Relaxed structures: Pd3Cu3Au2

Biaxial strain was applied to Pd3Cu3Au2 in the (001) plane. Positive strain is tensile. Indices refer to the conventional cell of the ordered crystal (Cmmm). The atoms and the rest of the lattice relaxed, so that the only stress is the imposed one.

Pd3Cu3Au2 (Cmmm), relaxed in WC (SIESTA):
{"group": "Cmmm", "cell": {"a": 7.422, "b": 7.807, "c": 3.908}, "sites": [["Au", "4e", 0.25, 0.25, 0], ["Cu", "2b", 0, 0.5, 0], ["Cu", "4j", 0, 0.2422, 0.5], ["Pd", "2a", 0, 0, 0], ["Pd", "4h", 0.2337, 0.5, 0.5]]}

Pd3Cu3Au2 (Cmmm), -1% biaxial strain in the (001) plane, relaxed in r2SCAN (VASP):
{"group": "Cmmm", "cell": {"a": 7.383, "b": 7.765, "c": 3.995}, "sites": [["Au", "4e", 0.25, 0.25, 0], ["Cu", "2b", 0, 0.5, 0], ["Cu", "4j", 0, 0.2373, 0.5], ["Pd", "2a", 0, 0, 0], ["Pd", "4h", 0.2295, 0.5, 0.5]]}

Pd3Cu3Au2 (Cmmm), -1% biaxial strain in the (001) plane, relaxed in PBEsol (VASP):
{"group": "Cmmm", "cell": {"a": 7.316, "b": 7.715, "c": 3.954}, "sites": [["Au", "4e", 0.25, 0.25, 0], ["Cu", "2b", 0, 0.5, 0], ["Cu", "4j", 0, 0.2391, 0.5], ["Pd", "2a", 0, 0, 0], ["Pd", "4h", 0.232, 0.5, 0.5]]}

Pd3Cu3Au2 (Cmmm), -1% biaxial strain in the (001) plane, relaxed in WC (SIESTA):
{"group": "Cmmm", "cell": {"a": 7.344, "b": 7.737, "c": 3.963}, "sites": [["Au", "4e", 0.25, 0.25, 0], ["Cu", "2b", 0, 0.5, 0], ["Cu", "4j", 0, 0.241, 0.5], ["Pd", "2a", 0, 0, 0], ["Pd", "4h", 0.2332, 0.5, 0.5]]}

Pd3Cu3Au2 (Cmmm), +1% biaxial strain in the (001) plane, relaxed in r2SCAN (VASP):
{"group": "Cmmm", "cell": {"a": 7.532, "b": 7.922, "c": 3.881}, "sites": [["Au", "4e", 0.25, 0.25, 0], ["Cu", "2b", 0, 0.5, 0], ["Cu", "4j", 0, 0.2414, 0.5], ["Pd", "2a", 0, 0, 0], ["Pd", "4h", 0.2316, 0.5, 0.5]]}

Pd3Cu3Au2 (Cmmm), +1% biaxial strain in the (001) plane, relaxed in PBEsol (VASP):
{"group": "Cmmm", "cell": {"a": 7.464, "b": 7.871, "c": 3.843}, "sites": [["Au", "4e", 0.25, 0.25, 0], ["Cu", "2b", 0, 0.5, 0], ["Cu", "4j", 0, 0.2425, 0.5], ["Pd", "2a", 0, 0, 0], ["Pd", "4h", 0.2337, 0.5, 0.5]]}

Pd3Cu3Au2 (Cmmm), +1% biaxial strain in the (001) plane, relaxed in WC (SIESTA):
{"group": "Cmmm", "cell": {"a": 7.492, "b": 7.893, "c": 3.846}, "sites": [["Au", "4e", 0.25, 0.25, 0], ["Cu", "2b", 0, 0.5, 0], ["Cu", "4j", 0, 0.2445, 0.5], ["Pd", "2a", 0, 0, 0], ["Pd", "4h", 0.2348, 0.5, 0.5]]}

Pd3Cu3Au2 (Cmmm), +2% biaxial strain in the (001) plane, relaxed in r2SCAN (VASP):
{"group": "Cmmm", "cell": {"a": 7.607, "b": 8.0, "c": 3.822}, "sites": [["Au", "4e", 0.25, 0.25, 0], ["Cu", "2b", 0, 0.5, 0], ["Cu", "4j", 0, 0.2436, 0.5], ["Pd", "2a", 0, 0, 0], ["Pd", "4h", 0.2324, 0.5, 0.5]]}

Pd3Cu3Au2 (Cmmm), +2% biaxial strain in the (001) plane, relaxed in PBEsol (VASP):
{"group": "Cmmm", "cell": {"a": 7.538, "b": 7.949, "c": 3.784}, "sites": [["Au", "4e", 0.25, 0.25, 0], ["Cu", "2b", 0, 0.5, 0], ["Cu", "4j", 0, 0.2442, 0.5], ["Pd", "2a", 0, 0, 0], ["Pd", "4h", 0.2343, 0.5, 0.5]]}

Pd3Cu3Au2 (Cmmm), +2% biaxial strain in the (001) plane, relaxed in WC (SIESTA):
{"group": "Cmmm", "cell": {"a": 7.566, "b": 7.971, "c": 3.787}, "sites": [["Au", "4e", 0.25, 0.25, 0], ["Cu", "2b", 0, 0.5, 0], ["Cu", "4j", 0, 0.2467, 0.5], ["Pd", "2a", 0, 0, 0], ["Pd", "4h", 0.2355, 0.5, 0.5]]}

Pd3Cu3Au2 (Cmmm), +2% biaxial strain in the (001) plane, other dimensions held, relaxed in r2SCAN (VASP):
{"group": "Cmmm", "cell": {"a": 7.607, "b": 8.0, "c": 3.94}, "sites": [["Au", "4e", 0.25, 0.25, 0], ["Cu", "2b", 0, 0.5, 0], ["Cu", "4j", 0, 0.2412, 0.5], ["Pd", "2a", 0, 0, 0], ["Pd", "4h", 0.2313, 0.5, 0.5]]}

Pd3Cu3Au2 (Cmmm), +2% biaxial strain in the (001) plane, other dimensions held, relaxed in PBEsol (VASP):
{"group": "Cmmm", "cell": {"a": 7.538, "b": 7.949, "c": 3.899}, "sites": [["Au", "4e", 0.25, 0.25, 0], ["Cu", "2b", 0, 0.5, 0], ["Cu", "4j", 0, 0.2418, 0.5], ["Pd", "2a", 0, 0, 0], ["Pd", "4h", 0.2335, 0.5, 0.5]]}

Pd3Cu3Au2 (Cmmm), +2% biaxial strain in the (001) plane, other dimensions held, relaxed in WC (SIESTA):
{"group": "Cmmm", "cell": {"a": 7.566, "b": 7.971, "c": 3.905}, "sites": [["Au", "4e", 0.25, 0.25, 0], ["Cu", "2b", 0, 0.5, 0], ["Cu", "4j", 0, 0.2439, 0.5], ["Pd", "2a", 0, 0, 0], ["Pd", "4h", 0.2343, 0.5, 0.5]]}
